Relaxed structures from a DFT study of an adlayer of atomic W on W(110)

They can include metastable forms and reference structures, such as a clean host or a free molecule. Learned potentials proposed many of the starting structures, and made any amorphous part.

A slab (W65), relaxed in rev-vdW-DF2 with the first 32 atoms held:
65
Lattice="10.9878 0 0 -3.6626 10.3594 0 0 0 22.5" pbc="T T F"
W 0 0 6
W 2.747 0 6
W 5.494 0 6
W 8.241 0 6
W -0.916 2.59 6
W 1.831 2.59 6
W 4.578 2.59 6
W 7.325 2.59 6
W -1.831 5.18 6
W 0.916 5.18 6
W 3.663 5.18 6
W 6.41 5.18 6
W -2.747 7.769 6
W 0 7.769 6
W 2.747 7.769 6
W 5.494 7.769 6
W 0.916 1.295 8.243
W 3.663 1.295 8.243
W 6.41 1.295 8.243
W 9.156 1.295 8.243
W 0 3.885 8.243
W 2.747 3.885 8.243
W 5.494 3.885 8.243
W 8.241 3.885 8.243
W -0.916 6.475 8.243
W 1.831 6.475 8.243
W 4.578 6.475 8.243
W 7.325 6.475 8.243
W -1.831 9.064 8.243
W 0.916 9.064 8.243
W 3.663 9.064 8.243
W 6.41 9.064 8.243
W 2.754 0.005 10.492
W 5.515 0.03 10.455
W -0.908 2.579 10.493
W 1.831 2.59 10.492
W 4.57 2.601 10.493
W 7.325 2.59 10.497
W 9.135 5.15 10.456
W 0.908 5.174 10.493
W 3.646 5.191 10.499
W 6.396 5.184 10.493
W 0 7.77 10.469
W 2.749 7.778 10.493
W 5.494 7.769 10.492
W 8.238 7.761 10.493
W -3.646 10.348 10.498
W 4.591 10.355 10.493
W 6.409 1.295 12.633
W 8.241 3.885 12.633
W 0.923 1.273 12.668
W 3.644 1.319 12.663
W 9.162 1.291 12.658
W 0.018 3.86 12.663
W 2.74 3.906 12.668
W 5.488 3.889 12.658
W -0.943 6.436 12.655
W 4.555 6.474 12.668
W 7.296 6.484 12.663
W 0.943 9.102 12.654
W 3.692 9.055 12.663
W 6.431 9.065 12.668
W 1.792 6.502 12.769
W -1.793 9.037 12.77
W -0.002 7.771 14.489

A slab (W68), relaxed in rev-vdW-DF2 with the first 32 atoms held:
68
Lattice="10.9878 0 0 -3.6626 10.3594 0 0 0 22.5" pbc="T T F"
W 0 0 6
W 2.747 0 6
W 5.494 0 6
W 8.241 0 6
W -0.916 2.59 6
W 1.831 2.59 6
W 4.578 2.59 6
W 7.325 2.59 6
W -1.831 5.18 6
W 0.916 5.18 6
W 3.663 5.18 6
W 6.41 5.18 6
W -2.747 7.769 6
W 0 7.769 6
W 2.747 7.769 6
W 5.494 7.769 6
W 0.916 1.295 8.243
W 3.663 1.295 8.243
W 6.41 1.295 8.243
W 9.156 1.295 8.243
W 0 3.885 8.243
W 2.747 3.885 8.243
W 5.494 3.885 8.243
W 8.241 3.885 8.243
W -0.916 6.475 8.243
W 1.831 6.475 8.243
W 4.578 6.475 8.243
W 7.325 6.475 8.243
W -1.831 9.064 8.243
W 0.916 9.064 8.243
W 3.663 9.064 8.243
W 6.41 9.064 8.243
W 0 0 10.498
W 5.494 0 10.495
W 8.239 0.032 10.476
W -0.916 2.59 10.498
W 1.833 2.558 10.476
W 4.578 2.59 10.495
W 7.323 2.622 10.476
W 0.917 5.148 10.476
W -1.831 5.18 10.498
W 3.663 5.18 10.495
W 6.408 5.212 10.476
W 0.002 7.738 10.476
W -2.747 7.77 10.498
W 2.747 7.769 10.495
W 5.492 7.801 10.476
W -0.914 10.328 10.476
W 0.91 1.308 12.653
W 3.617 1.302 12.739
W 6.455 1.287 12.74
W 9.162 1.283 12.653
W -0.006 3.897 12.653
W 2.701 3.892 12.739
W 5.54 3.877 12.739
W 8.246 3.872 12.653
W -0.921 6.487 12.653
W 1.785 6.482 12.739
W 4.624 6.467 12.739
W 7.33 6.462 12.653
W -1.837 9.077 12.653
W 0.87 9.072 12.739
W 3.709 9.057 12.739
W 6.415 9.052 12.653
W 4.577 2.59 14.677
W 3.662 5.179 14.677
W 2.746 7.769 14.677
W 1.832 10.358 14.677

A slab (W68), relaxed in rev-vdW-DF2 with the first 32 atoms held:
68
Lattice="10.9878 0 0 -3.6626 10.3594 0 0 0 22.5" pbc="T T F"
W 0 0 6
W 2.747 0 6
W 5.494 0 6
W 8.241 0 6
W -0.916 2.59 6
W 1.831 2.59 6
W 4.578 2.59 6
W 7.325 2.59 6
W -1.831 5.18 6
W 0.916 5.18 6
W 3.663 5.18 6
W 6.41 5.18 6
W -2.747 7.769 6
W 0 7.769 6
W 2.747 7.769 6
W 5.494 7.769 6
W 0.916 1.295 8.243
W 3.663 1.295 8.243
W 6.41 1.295 8.243
W 9.156 1.295 8.243
W 0 3.885 8.243
W 2.747 3.885 8.243
W 5.494 3.885 8.243
W 8.241 3.885 8.243
W -0.916 6.475 8.243
W 1.831 6.475 8.243
W 4.578 6.475 8.243
W 7.325 6.475 8.243
W -1.831 9.064 8.243
W 0.916 9.064 8.243
W 3.663 9.064 8.243
W 6.41 9.064 8.243
W 8.241 0 10.488
W 10.982 0.007 10.497
W -0.908 2.608 10.48
W 1.838 2.583 10.497
W 4.578 2.59 10.487
W 7.338 2.607 10.459
W -1.819 5.198 10.483
W 0.93 5.17 10.504
W 3.671 5.176 10.497
W 6.424 5.193 10.48
W -0.013 7.751 10.483
W 2.732 7.756 10.481
W 5.485 7.773 10.497
W 8.226 7.78 10.504
W -0.923 10.341 10.48
W 1.819 10.342 10.459
W 6.409 1.295 12.643
W -0.915 6.475 12.633
W 0.916 1.294 12.662
W 3.65 1.296 12.735
W 9.169 1.294 12.735
W 0.009 3.871 12.662
W 2.734 3.894 12.711
W 5.489 3.896 12.735
W 8.241 3.885 12.678
W 1.847 6.471 12.662
W 4.579 6.475 12.662
W 7.309 6.479 12.662
W -1.84 9.079 12.662
W 0.915 9.064 12.679
W 3.668 9.053 12.735
W 6.422 9.055 12.711
W 5.549 0.08 14.718
W 7.269 2.51 14.718
W 8.118 0.087 14.759
W 4.7 2.503 14.758

A slab (W70), relaxed in rev-vdW-DF2 with the first 32 atoms held:
70
Lattice="10.9878 0 0 -3.6626 10.3594 0 0 0 22.5" pbc="T T F"
W 0 0 6
W 2.747 0 6
W 5.494 0 6
W 8.241 0 6
W -0.916 2.59 6
W 1.831 2.59 6
W 4.578 2.59 6
W 7.325 2.59 6
W -1.831 5.18 6
W 0.916 5.18 6
W 3.663 5.18 6
W 6.41 5.18 6
W -2.747 7.769 6
W 0 7.769 6
W 2.747 7.769 6
W 5.494 7.769 6
W 0.916 1.295 8.243
W 3.663 1.295 8.243
W 6.41 1.295 8.243
W 9.156 1.295 8.243
W 0 3.885 8.243
W 2.747 3.885 8.243
W 5.494 3.885 8.243
W 8.241 3.885 8.243
W -0.916 6.475 8.243
W 1.831 6.475 8.243
W 4.578 6.475 8.243
W 7.325 6.475 8.243
W -1.831 9.064 8.243
W 0.916 9.064 8.243
W 3.663 9.064 8.243
W 6.41 9.064 8.243
W 0.003 0.03 10.463
W 2.744 0.008 10.505
W -0.913 2.614 10.471
W 1.831 2.609 10.499
W 4.582 2.563 10.48
W 7.323 2.587 10.493
W 3.668 5.146 10.488
W -1.821 5.205 10.483
W 0.922 5.197 10.484
W 6.411 5.173 10.494
W 2.749 7.74 10.487
W -2.745 7.799 10.474
W -0.005 7.777 10.501
W 5.485 7.756 10.478
W 1.837 10.333 10.485
W 4.573 10.341 10.471
W 3.666 1.292 12.649
W 1.819 6.478 12.64
W 0.932 1.306 12.744
W 6.398 1.292 12.736
W 9.146 1.297 12.671
W -0.009 3.883 12.693
W 2.737 3.875 12.653
W 5.46 3.895 12.744
W -0.91 6.489 12.665
W 4.54 6.452 12.745
W 7.364 6.467 12.718
W 3.647 9.027 12.739
W -1.803 9.085 12.688
W 0.92 9.083 12.656
W 6.444 9.057 12.693
W 8.266 3.911 12.75
W 6.416 5.205 14.693
W 5.561 7.791 14.695
W 10.795 0.077 14.805
W 10.016 2.518 14.759
W 7.412 2.587 14.77
W 4.636 10.353 14.785

A slab (W70), relaxed in rev-vdW-DF2 with the first 32 atoms held:
70
Lattice="10.9878 0 0 -3.6626 10.3594 0 0 0 22.5" pbc="T T F"
W 0 0 6
W 2.747 0 6
W 5.494 0 6
W 8.241 0 6
W -0.916 2.59 6
W 1.831 2.59 6
W 4.578 2.59 6
W 7.325 2.59 6
W -1.831 5.18 6
W 0.916 5.18 6
W 3.663 5.18 6
W 6.41 5.18 6
W -2.747 7.769 6
W 0 7.769 6
W 2.747 7.769 6
W 5.494 7.769 6
W 0.916 1.295 8.243
W 3.663 1.295 8.243
W 6.41 1.295 8.243
W 9.156 1.295 8.243
W 0 3.885 8.243
W 2.747 3.885 8.243
W 5.494 3.885 8.243
W 8.241 3.885 8.243
W -0.916 6.475 8.243
W 1.831 6.475 8.243
W 4.578 6.475 8.243
W 7.325 6.475 8.243
W -1.831 9.064 8.243
W 0.916 9.064 8.243
W 3.663 9.064 8.243
W 6.41 9.064 8.243
W 0.012 0.021 10.461
W 2.745 0.021 10.484
W -0.902 2.61 10.463
W 1.835 2.618 10.487
W 4.593 2.573 10.508
W 7.332 2.584 10.497
W -1.825 5.197 10.487
W 0.915 5.204 10.49
W 3.662 5.155 10.49
W 6.403 5.162 10.487
W 2.743 7.741 10.487
W 5.48 7.749 10.463
W -0.015 7.786 10.508
W 8.234 7.776 10.497
W 1.833 10.339 10.484
W 4.566 10.338 10.461
W 2.758 3.883 12.646
W 1.82 6.477 12.645
W 0.951 1.32 12.723
W 3.668 1.286 12.654
W 9.167 1.287 12.659
W -0.008 3.904 12.692
W 5.488 3.878 12.704
W 8.235 3.901 12.733
W -0.91 6.482 12.704
W 4.586 6.456 12.692
W 7.33 6.459 12.733
W 3.626 9.04 12.723
W 0.91 9.074 12.654
W 6.398 9.073 12.659
W 6.421 1.283 12.756
W -1.843 9.077 12.756
W 10.026 2.519 14.72
W 5.538 7.841 14.72
W 8.33 0.006 14.771
W 7.474 2.521 14.755
W 8.091 7.839 14.755
W 7.234 10.354 14.771

A slab (W72), relaxed in rev-vdW-DF2 with the first 32 atoms held:
72
Lattice="10.9878 0 0 -3.6626 10.3594 0 0 0 22.5" pbc="T T F"
W 0 0 6
W 2.747 0 6
W 5.494 0 6
W 8.241 0 6
W -0.916 2.59 6
W 1.831 2.59 6
W 4.578 2.59 6
W 7.325 2.59 6
W -1.831 5.18 6
W 0.916 5.18 6
W 3.663 5.18 6
W 6.41 5.18 6
W -2.747 7.769 6
W 0 7.769 6
W 2.747 7.769 6
W 5.494 7.769 6
W 0.916 1.295 8.243
W 3.663 1.295 8.243
W 6.41 1.295 8.243
W 9.156 1.295 8.243
W 0 3.885 8.243
W 2.747 3.885 8.243
W 5.494 3.885 8.243
W 8.241 3.885 8.243
W -0.916 6.475 8.243
W 1.831 6.475 8.243
W 4.578 6.475 8.243
W 7.325 6.475 8.243
W -1.831 9.064 8.243
W 0.916 9.064 8.243
W 3.663 9.064 8.243
W 6.41 9.064 8.243
W 0.007 0.023 10.474
W 2.741 0.03 10.493
W -0.908 2.613 10.474
W 1.826 2.62 10.493
W 4.584 2.56 10.493
W 7.318 2.567 10.474
W 3.668 5.15 10.493
W -1.824 5.203 10.474
W 0.91 5.21 10.493
W 6.402 5.157 10.474
W 2.752 7.74 10.493
W 5.487 7.747 10.474
W -2.74 7.793 10.474
W -0.006 7.799 10.493
W 1.837 10.33 10.493
W 4.571 10.337 10.474
W 3.662 1.295 12.646
W 2.747 3.885 12.646
W 1.831 6.475 12.646
W 0.915 9.065 12.646
W 0.929 1.327 12.741
W 6.396 1.263 12.741
W 9.156 1.295 12.69
W 0.013 3.917 12.741
W 5.48 3.853 12.741
W 8.241 3.885 12.69
W 4.564 6.443 12.741
W -0.902 6.507 12.741
W 7.325 6.475 12.69
W 3.649 9.033 12.741
W -1.818 9.097 12.741
W 6.409 9.065 12.69
W 10.908 0.006 14.79
W 7.404 2.584 14.791
W 9.992 2.596 14.791
W 6.488 5.174 14.791
W 9.077 5.186 14.791
W 5.572 7.764 14.791
W 8.161 7.776 14.791
W 4.657 10.353 14.791

A slab (W72), relaxed in rev-vdW-DF2 with the first 32 atoms held:
72
Lattice="10.9878 0 0 -3.6626 10.3594 0 0 0 22.5" pbc="T T F"
W 0 0 6
W 2.747 0 6
W 5.494 0 6
W 8.241 0 6
W -0.916 2.59 6
W 1.831 2.59 6
W 4.578 2.59 6
W 7.325 2.59 6
W -1.831 5.18 6
W 0.916 5.18 6
W 3.663 5.18 6
W 6.41 5.18 6
W -2.747 7.769 6
W 0 7.769 6
W 2.747 7.769 6
W 5.494 7.769 6
W 0.916 1.295 8.243
W 3.663 1.295 8.243
W 6.41 1.295 8.243
W 9.156 1.295 8.243
W 0 3.885 8.243
W 2.747 3.885 8.243
W 5.494 3.885 8.243
W 8.241 3.885 8.243
W -0.916 6.475 8.243
W 1.831 6.475 8.243
W 4.578 6.475 8.243
W 7.325 6.475 8.243
W -1.831 9.064 8.243
W 0.916 9.064 8.243
W 3.663 9.064 8.243
W 6.41 9.064 8.243
W -0.916 2.591 10.438
W 2.727 0.014 10.512
W 1.832 2.611 10.47
W 4.571 2.577 10.489
W 7.311 2.568 10.462
W -1.816 5.201 10.462
W 0.931 5.206 10.479
W 3.684 5.183 10.499
W 6.426 5.167 10.501
W 5.498 7.747 10.5
W -2.737 7.78 10.489
W 0.009 7.791 10.497
W 2.752 7.767 10.484
W 1.814 10.343 10.497
W 4.558 10.337 10.479
W 7.305 10.352 10.47
W 0.898 1.307 12.728
W 3.661 1.309 12.7
W 6.357 1.277 12.734
W 9.14 1.282 12.664
W 0.008 3.905 12.663
W 2.792 3.895 12.74
W 8.269 3.865 12.674
W -0.915 6.53 12.734
W 1.849 6.48 12.683
W 4.575 6.478 12.683
W 3.663 9.046 12.682
W 6.415 9.018 12.74
W -1.844 9.062 12.7
W 0.896 9.078 12.66
W 5.502 3.874 12.76
W 7.339 6.471 12.761
W 8.327 0.089 14.735
W 0.859 5.068 14.736
W 10.854 0.074 14.77
W -0.902 2.58 14.846
W 7.421 2.63 14.757
W 1.717 2.691 14.77
W 6.514 5.106 14.763
W 9.152 5.076 14.757

A slab (W74), relaxed in rev-vdW-DF2 with the first 32 atoms held:
74
Lattice="10.9878 0 0 -3.6626 10.3594 0 0 0 22.5" pbc="T T F"
W 0 0 6
W 2.747 0 6
W 5.494 0 6
W 8.241 0 6
W -0.916 2.59 6
W 1.831 2.59 6
W 4.578 2.59 6
W 7.325 2.59 6
W -1.831 5.18 6
W 0.916 5.18 6
W 3.663 5.18 6
W 6.41 5.18 6
W -2.747 7.769 6
W 0 7.769 6
W 2.747 7.769 6
W 5.494 7.769 6
W 0.916 1.295 8.243
W 3.663 1.295 8.243
W 6.41 1.295 8.243
W 9.156 1.295 8.243
W 0 3.885 8.243
W 2.747 3.885 8.243
W 5.494 3.885 8.243
W 8.241 3.885 8.243
W -0.916 6.475 8.243
W 1.831 6.475 8.243
W 4.578 6.475 8.243
W 7.325 6.475 8.243
W -1.831 9.064 8.243
W 0.916 9.064 8.243
W 3.663 9.064 8.243
W 6.41 9.064 8.243
W 5.484 0.008 10.451
W -0.906 2.582 10.451
W 1.845 2.601 10.482
W 4.584 2.614 10.487
W 7.333 2.604 10.49
W -1.814 5.163 10.472
W 0.936 5.187 10.489
W 3.681 5.194 10.498
W 6.431 5.185 10.492
W -0.02 7.762 10.489
W 2.729 7.786 10.472
W 5.472 7.764 10.492
W 8.222 7.755 10.498
W -0.93 10.348 10.482
W 4.57 10.345 10.49
W 7.319 10.336 10.487
W 4.593 6.478 12.646
W 7.31 6.471 12.646
W 0.913 1.302 12.713
W 3.665 1.288 12.713
W 6.413 1.296 12.695
W 9.152 1.293 12.695
W -0.021 3.898 12.695
W 8.235 3.89 12.717
W -0.948 6.476 12.726
W 1.863 6.473 12.726
W 0.936 9.052 12.696
W 3.668 9.059 12.717
W 2.774 3.93 12.791
W 5.493 3.901 12.756
W -1.859 9.019 12.791
W 6.41 9.048 12.757
W 0.792 5.141 14.73
W 0.122 7.808 14.73
W 2.752 0.002 14.835
W 5.468 0.009 14.827
W -0.017 0.111 14.829
W 8.238 0.083 14.8
W 4.594 2.479 14.828
W 7.328 2.507 14.8
W -0.89 2.581 14.827
W 1.825 2.588 14.836

A slab (W74), relaxed in rev-vdW-DF2 with the first 32 atoms held:
74
Lattice="10.9878 0 0 -3.6626 10.3594 0 0 0 22.5" pbc="T T F"
W 0 0 6
W 2.747 0 6
W 5.494 0 6
W 8.241 0 6
W -0.916 2.59 6
W 1.831 2.59 6
W 4.578 2.59 6
W 7.325 2.59 6
W -1.831 5.18 6
W 0.916 5.18 6
W 3.663 5.18 6
W 6.41 5.18 6
W -2.747 7.769 6
W 0 7.769 6
W 2.747 7.769 6
W 5.494 7.769 6
W 0.916 1.295 8.243
W 3.663 1.295 8.243
W 6.41 1.295 8.243
W 9.156 1.295 8.243
W 0 3.885 8.243
W 2.747 3.885 8.243
W 5.494 3.885 8.243
W 8.241 3.885 8.243
W -0.916 6.475 8.243
W 1.831 6.475 8.243
W 4.578 6.475 8.243
W 7.325 6.475 8.243
W -1.831 9.064 8.243
W 0.916 9.064 8.243
W 3.663 9.064 8.243
W 6.41 9.064 8.243
W -0.912 2.588 10.447
W 2.747 0.024 10.483
W 5.485 0.009 10.487
W 1.842 2.615 10.482
W 4.577 2.613 10.502
W 7.328 2.564 10.479
W 0.931 5.205 10.487
W 3.665 5.197 10.502
W 6.417 5.154 10.496
W 9.154 5.174 10.455
W 5.483 7.744 10.499
W -0.003 7.792 10.486
W 2.732 7.781 10.486
W 8.224 7.757 10.476
W 4.571 10.333 10.488
W 7.316 10.341 10.468
W 0.904 1.307 12.702
W 3.678 1.316 12.747
W 6.375 1.284 12.724
W 9.169 1.28 12.679
W -0.003 3.907 12.688
W 5.479 3.87 12.689
W 8.24 3.87 12.713
W -0.92 6.493 12.69
W 1.849 6.509 12.732
W 4.576 6.46 12.653
W 7.318 6.463 12.742
W -1.846 9.07 12.711
W 0.923 9.097 12.725
W 3.657 9.07 12.696
W 2.767 3.902 12.761
W 6.381 9.012 12.765
W 0.011 0.033 14.816
W 8.31 0.152 14.763
W 1.752 2.532 14.804
W 7.465 2.549 14.784
W -0.921 2.615 14.848
W 0.792 5.142 14.801
W -1.806 5.174 14.841
W -0.082 7.738 14.795
W -2.668 7.764 14.817
W -0.983 10.322 14.799

A slab (W76), relaxed in rev-vdW-DF2 with the first 32 atoms held:
76
Lattice="10.9878 0 0 -3.6626 10.3594 0 0 0 22.5" pbc="T T F"
W 0 0 6
W 2.747 0 6
W 5.494 0 6
W 8.241 0 6
W -0.916 2.59 6
W 1.831 2.59 6
W 4.578 2.59 6
W 7.325 2.59 6
W -1.831 5.18 6
W 0.916 5.18 6
W 3.663 5.18 6
W 6.41 5.18 6
W -2.747 7.769 6
W 0 7.769 6
W 2.747 7.769 6
W 5.494 7.769 6
W 0.916 1.295 8.243
W 3.663 1.295 8.243
W 6.41 1.295 8.243
W 9.156 1.295 8.243
W 0 3.885 8.243
W 2.747 3.885 8.243
W 5.494 3.885 8.243
W 8.241 3.885 8.243
W -0.916 6.475 8.243
W 1.831 6.475 8.243
W 4.578 6.475 8.243
W 7.325 6.475 8.243
W -1.831 9.064 8.243
W 0.916 9.064 8.243
W 3.663 9.064 8.243
W 6.41 9.064 8.243
W 2.766 0.01 10.493
W 5.504 0.015 10.506
W 1.825 2.594 10.472
W 4.562 2.601 10.482
W 7.314 2.575 10.506
W 10.052 2.58 10.493
W 0.908 5.185 10.464
W 3.657 5.184 10.472
W 6.406 5.158 10.493
W 9.145 5.164 10.486
W -2.74 7.765 10.464
W 0.011 7.785 10.486
W 2.749 7.792 10.493
W 5.499 7.766 10.472
W 4.594 10.348 10.482
W -3.657 10.356 10.472
W 6.409 1.295 12.647
W 0.915 1.295 12.683
W 3.674 1.3 12.738
W 9.144 1.29 12.738
W 0 3.876 12.708
W 2.753 3.88 12.702
W 5.493 3.872 12.738
W -0.916 6.475 12.73
W 1.84 6.477 12.708
W 4.578 6.475 12.683
W 7.316 6.473 12.708
W -1.833 9.074 12.708
W 3.663 9.078 12.738
W 6.402 9.07 12.702
W 8.219 3.855 12.797
W 0.937 9.095 12.797
W -0.783 2.609 14.826
W 1.809 2.598 14.839
W 3.647 5.198 14.839
W 6.381 5.312 14.825
W 2.773 7.638 14.826
W 5.507 7.752 14.839
W -1.05 10.342 14.826
W -3.642 10.352 14.839
W -1.8 5.227 14.851
W 0.952 5.154 14.866
W -0.034 7.724 14.851
W 8.202 7.796 14.866

A slab (W76), relaxed in rev-vdW-DF2 with the first 32 atoms held:
76
Lattice="10.9878 0 0 -3.6626 10.3594 0 0 0 22.5" pbc="T T F"
W 0 0 6
W 2.747 0 6
W 5.494 0 6
W 8.241 0 6
W -0.916 2.59 6
W 1.831 2.59 6
W 4.578 2.59 6
W 7.325 2.59 6
W -1.831 5.18 6
W 0.916 5.18 6
W 3.663 5.18 6
W 6.41 5.18 6
W -2.747 7.769 6
W 0 7.769 6
W 2.747 7.769 6
W 5.494 7.769 6
W 0.916 1.295 8.243
W 3.663 1.295 8.243
W 6.41 1.295 8.243
W 9.156 1.295 8.243
W 0 3.885 8.243
W 2.747 3.885 8.243
W 5.494 3.885 8.243
W 8.241 3.885 8.243
W -0.916 6.475 8.243
W 1.831 6.475 8.243
W 4.578 6.475 8.243
W 7.325 6.475 8.243
W -1.831 9.064 8.243
W 0.916 9.064 8.243
W 3.663 9.064 8.243
W 6.41 9.064 8.243
W 2.753 0.01 10.479
W 5.49 0.017 10.501
W 1.825 2.596 10.471
W 4.564 2.599 10.467
W 7.316 2.569 10.502
W 10.059 2.574 10.488
W 0.916 5.198 10.478
W 3.663 5.189 10.479
W 6.409 5.17 10.479
W 9.156 5.161 10.478
W -2.741 7.763 10.471
W 0.013 7.785 10.489
W 2.756 7.791 10.502
W 5.508 7.76 10.467
W 4.582 10.342 10.501
W 7.319 10.349 10.479
W 0.917 1.293 12.692
W 3.668 1.296 12.724
W 6.412 1.277 12.674
W 0.011 3.881 12.728
W 2.739 3.899 12.68
W 5.508 3.878 12.715
W -0.927 6.479 12.728
W 4.564 6.481 12.716
W 7.333 6.46 12.68
W -1.833 9.066 12.692
W 3.66 9.082 12.674
W 6.404 9.064 12.724
W 9.14 1.296 12.758
W 8.226 3.853 12.764
W 1.846 6.506 12.763
W 0.932 9.063 12.758
W 0.071 0.022 14.84
W -0.822 2.646 14.818
W 4.455 2.723 14.84
W 0.94 5.135 14.838
W 9.132 5.224 14.838
W 5.617 7.635 14.84
W -0.093 7.713 14.818
W -0.987 10.338 14.84
W 1.877 2.565 14.875
W 3.685 5.113 14.859
W 6.387 5.246 14.859
W 8.194 7.794 14.875

A slab (W76), relaxed in rev-vdW-DF2 with the first 32 atoms held:
76
Lattice="10.9878 0 0 -3.6626 10.3594 0 0 0 22.5" pbc="T T F"
W 0 0 6
W 2.747 0 6
W 5.494 0 6
W 8.241 0 6
W -0.916 2.59 6
W 1.831 2.59 6
W 4.578 2.59 6
W 7.325 2.59 6
W -1.831 5.18 6
W 0.916 5.18 6
W 3.663 5.18 6
W 6.41 5.18 6
W -2.747 7.769 6
W 0 7.769 6
W 2.747 7.769 6
W 5.494 7.769 6
W 0.916 1.295 8.243
W 3.663 1.295 8.243
W 6.41 1.295 8.243
W 9.156 1.295 8.243
W 0 3.885 8.243
W 2.747 3.885 8.243
W 5.494 3.885 8.243
W 8.241 3.885 8.243
W -0.916 6.475 8.243
W 1.831 6.475 8.243
W 4.578 6.475 8.243
W 7.325 6.475 8.243
W -1.831 9.064 8.243
W 0.916 9.064 8.243
W 3.663 9.064 8.243
W 6.41 9.064 8.243
W 5.494 0 10.448
W 4.579 2.59 10.448
W 3.663 5.179 10.448
W 2.747 7.769 10.448
W 0 0 10.494
W 8.247 0.024 10.493
W -0.916 2.59 10.494
W 1.825 2.566 10.493
W 7.332 2.614 10.492
W -1.831 5.18 10.494
W 0.91 5.156 10.493
W 6.416 5.204 10.493
W -0.006 7.746 10.493
W -2.746 7.769 10.494
W 5.5 7.793 10.493
W -0.922 10.335 10.493
W 0.89 1.279 12.742
W 3.67 1.281 12.706
W 6.403 1.31 12.706
W 9.182 1.31 12.742
W -0.025 3.869 12.742
W 2.754 3.871 12.705
W 5.487 3.899 12.706
W 8.266 3.901 12.743
W -0.941 6.459 12.742
W 1.838 6.461 12.706
W 4.571 6.489 12.706
W 7.351 6.49 12.742
W -1.857 9.049 12.742
W 0.923 9.051 12.706
W 3.656 9.079 12.706
W 6.435 9.08 12.742
W 2.819 0.11 14.805
W 7.253 2.483 14.805
W 1.904 2.696 14.805
W 6.337 5.072 14.805
W 0.988 5.288 14.805
W 5.421 7.661 14.805
W 0.073 7.878 14.805
W 4.506 10.251 14.805
W 5.495 0 14.861
W 4.579 2.59 14.861
W 3.662 5.18 14.861
W 2.747 7.769 14.861

A slab (W78), relaxed in rev-vdW-DF2 with the first 32 atoms held:
78
Lattice="10.9878 0 0 -3.6626 10.3594 0 0 0 22.5" pbc="T T F"
W 0 0 6
W 2.747 0 6
W 5.494 0 6
W 8.241 0 6
W -0.916 2.59 6
W 1.831 2.59 6
W 4.578 2.59 6
W 7.325 2.59 6
W -1.831 5.18 6
W 0.916 5.18 6
W 3.663 5.18 6
W 6.41 5.18 6
W -2.747 7.769 6
W 0 7.769 6
W 2.747 7.769 6
W 5.494 7.769 6
W 0.916 1.295 8.243
W 3.663 1.295 8.243
W 6.41 1.295 8.243
W 9.156 1.295 8.243
W 0 3.885 8.243
W 2.747 3.885 8.243
W 5.494 3.885 8.243
W 8.241 3.885 8.243
W -0.916 6.475 8.243
W 1.831 6.475 8.243
W 4.578 6.475 8.243
W 7.325 6.475 8.243
W -1.831 9.064 8.243
W 0.916 9.064 8.243
W 3.663 9.064 8.243
W 6.41 9.064 8.243
W 0.003 0.001 10.463
W 5.492 0.003 10.472
W -0.912 2.593 10.481
W 1.846 2.598 10.498
W 4.587 2.6 10.5
W 7.331 2.592 10.481
W 0.918 5.182 10.481
W 3.662 5.184 10.492
W 6.411 5.176 10.492
W 9.155 5.177 10.481
W -0.004 7.766 10.481
W 2.741 7.768 10.481
W 5.486 7.76 10.5
W 8.227 7.761 10.498
W -0.918 10.358 10.463
W 4.58 10.356 10.472
W 0.918 1.299 12.728
W 3.673 1.282 12.736
W 6.417 1.291 12.712
W 9.159 1.298 12.704
W -0.003 3.89 12.708
W 5.478 3.898 12.742
W 8.222 3.902 12.73
W -0.912 6.469 12.708
W 1.851 6.457 12.73
W 4.595 6.461 12.741
W -1.833 9.06 12.728
W 0.914 9.061 12.704
W 3.656 9.068 12.712
W 6.4 9.077 12.736
W 2.76 3.91 12.762
W 7.313 6.449 12.763
W 4.531 2.48 14.826
W 7.286 2.535 14.836
W 2.787 7.824 14.836
W 5.543 7.88 14.826
W -0.001 0.03 14.89
W 8.234 0.03 14.879
W 1.763 2.558 14.852
W 10.014 2.595 14.88
W -1.756 5.175 14.866
W 0.842 5.185 14.866
W -2.678 7.801 14.852
W 0.059 7.765 14.88
W -0.913 10.33 14.89
W 1.839 10.329 14.879

A slab (W78), relaxed in rev-vdW-DF2 with the first 32 atoms held:
78
Lattice="10.9878 0 0 -3.6626 10.3594 0 0 0 22.5" pbc="T T F"
W 0 0 6
W 2.747 0 6
W 5.494 0 6
W 8.241 0 6
W -0.916 2.59 6
W 1.831 2.59 6
W 4.578 2.59 6
W 7.325 2.59 6
W -1.831 5.18 6
W 0.916 5.18 6
W 3.663 5.18 6
W 6.41 5.18 6
W -2.747 7.769 6
W 0 7.769 6
W 2.747 7.769 6
W 5.494 7.769 6
W 0.916 1.295 8.243
W 3.663 1.295 8.243
W 6.41 1.295 8.243
W 9.156 1.295 8.243
W 0 3.885 8.243
W 2.747 3.885 8.243
W 5.494 3.885 8.243
W 8.241 3.885 8.243
W -0.916 6.475 8.243
W 1.831 6.475 8.243
W 4.578 6.475 8.243
W 7.325 6.475 8.243
W -1.831 9.064 8.243
W 0.916 9.064 8.243
W 3.663 9.064 8.243
W 6.41 9.064 8.243
W 0 0 10.474
W 5.494 0 10.471
W 8.241 0.001 10.481
W 1.831 2.59 10.517
W 4.579 2.59 10.482
W 7.325 2.59 10.486
W 10.071 2.59 10.481
W -1.831 5.18 10.471
W 0.916 5.181 10.482
W 3.663 5.18 10.474
W 6.409 5.178 10.481
W -2.746 7.77 10.481
W 0 7.769 10.486
W 2.746 7.769 10.481
W 5.494 7.77 10.518
W -0.916 10.358 10.481
W 3.68 1.282 12.727
W 6.413 1.299 12.702
W 9.183 1.276 12.728
W -0.018 3.897 12.727
W 5.467 3.904 12.729
W 8.238 3.88 12.701
W -0.912 6.479 12.702
W 1.858 6.455 12.729
W 7.343 6.462 12.727
W -1.858 9.083 12.729
W 0.913 9.06 12.702
W 3.645 9.077 12.727
W 0.914 1.294 12.752
W 2.748 3.886 12.753
W 4.577 6.473 12.752
W 6.41 9.066 12.752
W 1.83 2.589 14.836
W 5.493 7.769 14.836
W 5.493 0.001 14.882
W 8.19 0.012 14.851
W 4.607 2.545 14.852
W 7.325 2.591 14.874
W 10.042 2.634 14.852
W -1.831 5.179 14.882
W 0.863 5.193 14.852
W 6.46 5.168 14.851
W -2.719 7.726 14.851
W 0 7.77 14.874
W 2.719 7.814 14.851
W -0.864 10.346 14.853
